Relaxed structures: AlAs0.3125P0.6875/AlAs0.625P0.375 on GaAs(110)

Each layer is strained to the substrate's lattice, and an alloy is one quasirandom cell.

A superlattice of the two layers (Al64As30P34), relaxed in r2SCAN:
128
Lattice="7.9917 0 0 0 11.302 0 0 0 31.1415" pbc="T T T"
As 5.988 4.262 0.934
Al 3.996 5.705 0.891
Al 0.001 11.223 0.941
As 2.005 4.262 0.971
Al 0 5.696 1.022
P 2.006 9.889 0.95
P 5.986 9.888 0.969
Al 3.994 11.256 1.023
As 0.009 1.389 2.904
P 3.986 1.385 2.933
Al 2.044 2.808 2.945
Al 5.947 2.767 2.88
P 0.009 7.109 2.938
As 3.988 7.108 2.897
Al 1.958 8.514 2.898
Al 6.035 8.498 2.913
As 5.996 4.245 4.83
Al 0.043 5.668 4.847
P 1.999 9.898 4.842
P 5.994 9.897 4.846
Al 3.996 11.264 4.848
P 1.997 4.242 4.851
Al 3.954 5.64 4.869
Al 0 11.24 4.877
Al 1.994 2.762 6.727
P 3.99 7.106 6.748
P 0.007 1.385 6.758
P 3.989 1.385 6.761
Al 5.998 2.727 6.753
P 0.007 7.106 6.758
Al 2.002 8.471 6.755
Al 5.99 8.463 6.755
Al 3.995 5.681 8.648
Al 0.006 11.244 8.648
As 1.997 4.247 8.68
As 5.996 4.246 8.676
Al 0.002 5.707 8.688
P 1.999 9.896 8.669
P 5.993 9.893 8.678
Al 3.99 11.27 8.686
As 0.008 1.385 10.633
P 3.987 1.38 10.62
Al 5.949 2.766 10.626
P 0.008 7.108 10.621
As 3.99 7.107 10.642
Al 1.957 8.517 10.613
Al 6.036 8.507 10.629
Al 2.041 2.804 10.662
Al 0.04 5.665 12.533
Al 3.997 11.263 12.542
P 1.997 4.241 12.565
As 5.996 4.246 12.569
Al 3.957 5.635 12.615
P 1.998 9.897 12.556
P 5.994 9.897 12.568
Al -0.001 11.242 12.61
P 3.994 1.399 14.444
Al 1.998 2.769 14.446
P 0 7.093 14.439
Al 2 8.437 14.441
P 0.001 1.397 14.492
Al 5.993 2.74 14.494
P 3.996 7.093 14.5
Al 5.992 8.455 14.47
As 2.007 4.259 16.398
As 5.985 4.257 16.432
Al -0.001 5.683 16.358
Al 3.997 5.72 16.443
As 2.004 9.887 16.419
P 5.986 9.882 16.398
Al 4.039 11.285 16.355
Al 7.947 11.275 16.394
As 4.012 1.397 18.361
As 7.974 1.398 18.39
Al 2 2.811 18.372
Al 5.99 2.86 18.443
P 4.013 7.099 18.4
As 7.976 7.1 18.359
Al 2.042 8.466 18.424
Al 5.951 8.517 18.371
As 2.013 4.277 20.332
Al 7.943 5.632 20.323
Al 4.043 5.703 20.345
P 2.012 9.875 20.34
P 5.98 9.876 20.335
Al 3.998 11.227 20.322
Al 7.99 11.206 20.334
P 5.976 4.279 20.35
As 4.01 1.399 22.277
As 7.977 1.399 22.28
Al 2.003 2.813 22.293
Al 5.988 2.857 22.256
P 4.01 7.101 22.288
As 7.979 7.103 22.278
Al 2.043 8.466 22.257
Al 5.95 8.509 22.295
As 2.015 4.274 24.26
As 5.977 4.275 24.262
Al 3.998 5.743 24.258
Al 7.99 5.675 24.263
As 2.009 9.878 24.269
P 5.979 9.876 24.26
Al 4.044 11.273 24.263
Al 7.941 11.254 24.258
As 4.011 1.402 26.247
As 7.976 1.401 26.232
Al 2.003 2.814 26.227
P 4.011 7.1 26.227
As 7.977 7.102 26.249
Al 5.949 8.508 26.226
Al 5.988 2.861 26.27
Al 2.043 8.464 26.28
As 2.014 4.278 28.19
P 5.976 4.278 28.184
Al 7.945 5.634 28.208
Al 4.04 5.707 28.172
P 2.013 9.875 28.198
P 5.979 9.876 28.184
Al 3.997 11.227 28.2
Al 7.991 11.204 28.173
As 7.982 1.385 30.117
Al 1.998 2.805 30.144
Al 5.992 2.843 30.085
P 4.004 7.114 30.107
Al 2.044 8.499 30.143
As 4.005 1.385 30.167
As 7.985 7.114 30.169
Al 5.949 8.516 30.15
